Relaxed structures from a DFT study of Ta(CH3)2Cl2 adsorbed on Al-terminated Al3Ta(110)

They can include metastable forms and reference structures, such as a clean host or a free molecule. Learned potentials proposed many of the starting structures, and made any amorphous part.

A slab (Al66C2Cl2H6Ta19), relaxed in rev-vdW-DF2 with the first 48 atoms held:
95
Lattice="10.8783 0 0 -2.7196 12.8247 0 0 0 25" pbc="T T F"
Al 1.36 2.138 6
Al 4.079 2.138 6
Al 6.799 2.138 6
Al 9.518 2.138 6
Al -1.36 6.412 6
Al 1.36 6.412 6
Al 4.079 6.412 6
Al 6.799 6.412 6
Al -1.36 10.687 6
Al 1.36 10.687 6
Al 4.079 10.687 6
Al 6.799 10.687 6
Al 0 0 7.36
Ta 2.72 0 7.36
Al 5.439 0 7.36
Ta 8.159 0 7.36
Ta 0 4.275 7.36
Al 2.72 4.275 7.36
Ta 5.439 4.275 7.36
Al 8.159 4.275 7.36
Al 0 8.55 7.36
Ta 2.72 8.55 7.36
Al 5.439 8.55 7.36
Ta 8.159 8.55 7.36
Al 1.36 2.138 8.72
Al 4.079 2.138 8.72
Al 6.799 2.138 8.72
Al 9.518 2.138 8.72
Al -1.36 6.412 8.72
Al 1.36 6.412 8.72
Al 4.079 6.412 8.72
Al 6.799 6.412 8.72
Al -1.36 10.687 8.72
Al 1.36 10.687 8.72
Al 4.079 10.687 8.72
Al 6.799 10.687 8.72
Ta 0 0 10.079
Al 2.72 0 10.079
Ta 5.439 0 10.079
Al 8.159 0 10.079
Al 0 4.275 10.079
Ta 2.72 4.275 10.079
Al 5.439 4.275 10.079
Ta 8.159 4.275 10.079
Ta 0 8.55 10.079
Al 2.72 8.55 10.079
Ta 5.439 8.55 10.079
Al 8.159 8.55 10.079
Al 1.357 2.137 11.423
Al 4.078 2.132 11.391
Al 6.8 2.132 11.39
Al 9.522 2.138 11.424
Al -1.356 6.412 11.432
Al 1.356 6.412 11.433
Al 4.076 6.419 11.387
Al 6.803 6.419 11.388
Al -1.36 10.687 11.419
Al 1.36 10.681 11.417
Al 4.08 10.688 11.415
Al 6.799 10.694 11.417
Ta 2.722 0.012 12.794
Ta 8.156 0.021 12.785
Ta 0.001 4.273 12.832
Ta 5.439 4.274 12.777
Ta 2.719 8.527 12.787
Ta 8.161 8.531 12.791
Al 2.735 4.268 12.949
Al 8.144 4.271 12.949
Al 0 8.551 13.02
Al 5.44 8.579 12.985
Al 2.722 12.801 12.99
Al -0.001 0.024 13.059
Al 4.107 2.121 14.011
Al 6.773 2.122 14.011
Al 4.115 6.439 13.998
Al 6.763 6.439 13.999
Al 1.388 2.119 14.139
Al 9.489 2.12 14.138
Al -1.365 10.693 14.065
Al 1.363 10.69 14.063
Al 4.08 10.688 14.055
Al 6.801 10.69 14.058
Al 1.381 6.459 14.176
Al 9.5 6.459 14.176
Ta 0.001 4.486 15.502
C 1.631 5.917 16.337
C 9.252 5.922 16.336
Cl 1.656 2.824 16.43
Cl 9.225 2.828 16.431
H 1.742 7.018 16.38
H 9.138 7.023 16.374
H 2.628 5.471 16.475
H 8.256 5.474 16.48
H -1.058 5.705 17.27
H 1.066 5.692 17.271

A slab (Al66C2Cl2H6Ta19), relaxed in rev-vdW-DF2 with the first 48 atoms held:
95
Lattice="10.8783 0 0 -2.7196 12.8247 0 0 0 25" pbc="T T F"
Al 1.36 2.138 6
Al 4.079 2.138 6
Al 6.799 2.138 6
Al 9.518 2.138 6
Al -1.36 6.412 6
Al 1.36 6.412 6
Al 4.079 6.412 6
Al 6.799 6.412 6
Al -1.36 10.687 6
Al 1.36 10.687 6
Al 4.079 10.687 6
Al 6.799 10.687 6
Al 0 0 7.36
Ta 2.72 0 7.36
Al 5.439 0 7.36
Ta 8.159 0 7.36
Ta 0 4.275 7.36
Al 2.72 4.275 7.36
Ta 5.439 4.275 7.36
Al 8.159 4.275 7.36
Al 0 8.55 7.36
Ta 2.72 8.55 7.36
Al 5.439 8.55 7.36
Ta 8.159 8.55 7.36
Al 1.36 2.138 8.72
Al 4.079 2.138 8.72
Al 6.799 2.138 8.72
Al 9.518 2.138 8.72
Al -1.36 6.412 8.72
Al 1.36 6.412 8.72
Al 4.079 6.412 8.72
Al 6.799 6.412 8.72
Al -1.36 10.687 8.72
Al 1.36 10.687 8.72
Al 4.079 10.687 8.72
Al 6.799 10.687 8.72
Ta 0 0 10.079
Al 2.72 0 10.079
Ta 5.439 0 10.079
Al 8.159 0 10.079
Al 0 4.275 10.079
Ta 2.72 4.275 10.079
Al 5.439 4.275 10.079
Ta 8.159 4.275 10.079
Ta 0 8.55 10.079
Al 2.72 8.55 10.079
Ta 5.439 8.55 10.079
Al 8.159 8.55 10.079
Al 1.363 2.137 11.432
Al 4.075 2.137 11.433
Al 6.796 2.144 11.387
Al 9.523 2.144 11.388
Al -1.359 6.419 11.417
Al 1.36 6.412 11.419
Al 4.08 6.406 11.417
Al 6.799 6.413 11.415
Al -1.357 10.688 11.424
Al 1.357 10.687 11.423
Al 4.078 10.681 11.391
Al 6.8 10.682 11.39
Ta 8.159 -0.001 12.777
Ta 0.002 4.256 12.791
Ta 5.439 4.251 12.787
Ta 2.722 8.562 12.794
Ta 8.156 8.571 12.785
Ta 0.001 12.822 12.831
Al 2.735 12.818 12.949
Al 8.144 12.821 12.95
Al 2.72 4.275 13.02
Al 8.16 4.304 12.984
Al 5.441 8.525 12.99
Al -0.001 8.574 13.059
Al 6.835 2.164 13.998
Al 9.483 2.163 13.999
Al 4.107 10.67 14.011
Al 6.773 10.672 14.01
Al -1.357 6.415 14.058
Al 1.354 6.418 14.065
Al 4.083 6.415 14.063
Al 6.8 6.413 14.055
Al -1.389 10.669 14.139
Al 1.388 10.669 14.138
Al 1.342 2.183 14.175
Al 4.101 2.183 14.177
Ta 2.721 0.209 15.502
C 1.095 1.643 16.335
C 4.353 1.639 16.337
H 0.978 2.744 16.371
H 4.46 2.741 16.385
Cl -1.654 11.374 16.431
Cl 1.656 11.374 16.43
H 0.1 1.194 16.48
H 5.351 1.195 16.473
H 1.666 1.429 17.268
H 3.791 1.408 17.271

A slab (Al66C2Cl2H6Ta19), relaxed in rev-vdW-DF2 with the first 48 atoms held:
95
Lattice="10.8783 0 0 -2.7196 12.8247 0 0 0 25" pbc="T T F"
Al 1.36 2.138 6
Al 4.079 2.138 6
Al 6.799 2.138 6
Al 9.518 2.138 6
Al -1.36 6.412 6
Al 1.36 6.412 6
Al 4.079 6.412 6
Al 6.799 6.412 6
Al -1.36 10.687 6
Al 1.36 10.687 6
Al 4.079 10.687 6
Al 6.799 10.687 6
Al 0 0 7.36
Ta 2.72 0 7.36
Al 5.439 0 7.36
Ta 8.159 0 7.36
Ta 0 4.275 7.36
Al 2.72 4.275 7.36
Ta 5.439 4.275 7.36
Al 8.159 4.275 7.36
Al 0 8.55 7.36
Ta 2.72 8.55 7.36
Al 5.439 8.55 7.36
Ta 8.159 8.55 7.36
Al 1.36 2.138 8.72
Al 4.079 2.138 8.72
Al 6.799 2.138 8.72
Al 9.518 2.138 8.72
Al -1.36 6.412 8.72
Al 1.36 6.412 8.72
Al 4.079 6.412 8.72
Al 6.799 6.412 8.72
Al -1.36 10.687 8.72
Al 1.36 10.687 8.72
Al 4.079 10.687 8.72
Al 6.799 10.687 8.72
Ta 0 0 10.079
Al 2.72 0 10.079
Ta 5.439 0 10.079
Al 8.159 0 10.079
Al 0 4.275 10.079
Ta 2.72 4.275 10.079
Al 5.439 4.275 10.079
Ta 8.159 4.275 10.079
Ta 0 8.55 10.079
Al 2.72 8.55 10.079
Ta 5.439 8.55 10.079
Al 8.159 8.55 10.079
Al 1.36 2.132 11.427
Al 4.075 2.136 11.404
Al 6.795 2.13 11.413
Al 9.517 2.135 11.387
Al -1.361 6.416 11.387
Al 1.36 6.418 11.427
Al 4.077 6.414 11.404
Al 6.795 6.42 11.414
Al -1.357 10.693 11.42
Al 1.367 10.684 11.418
Al 4.087 10.688 11.414
Al 6.801 10.685 11.415
Ta 2.738 0.019 12.794
Ta 8.171 0.006 12.79
Ta 0.013 4.276 12.824
Ta 5.433 4.274 12.768
Ta 2.738 8.527 12.788
Ta 8.17 8.547 12.793
Al 8.134 4.275 12.935
Al 0.002 0.005 12.981
Al 2.744 4.273 13.021
Al 0.002 8.548 12.984
Al 5.46 8.56 12.999
Al 2.74 12.811 13.003
Al 4.134 2.122 14.039
Al 9.479 2.18 14.004
Al 4.129 6.426 14.041
Al 9.481 6.371 14.003
Al 6.803 2.149 14.056
Al 6.802 6.401 14.058
Al -1.34 10.698 14.069
Al 1.371 10.685 14.063
Al 4.084 10.675 14.055
Al 6.812 10.69 14.062
Al 1.393 2.022 14.194
Al 1.396 6.528 14.191
Ta 0.596 4.277 15.521
H 0.045 1.218 16.303
C 0.849 1.972 16.28
C 0.827 6.576 16.28
H -0.013 7.288 16.321
H 1.768 7.133 16.448
H 1.811 1.471 16.49
Cl 2.838 4.277 16.459
Cl 9.438 4.285 16.752
H 0.676 2.596 17.179
H 0.731 5.957 17.192
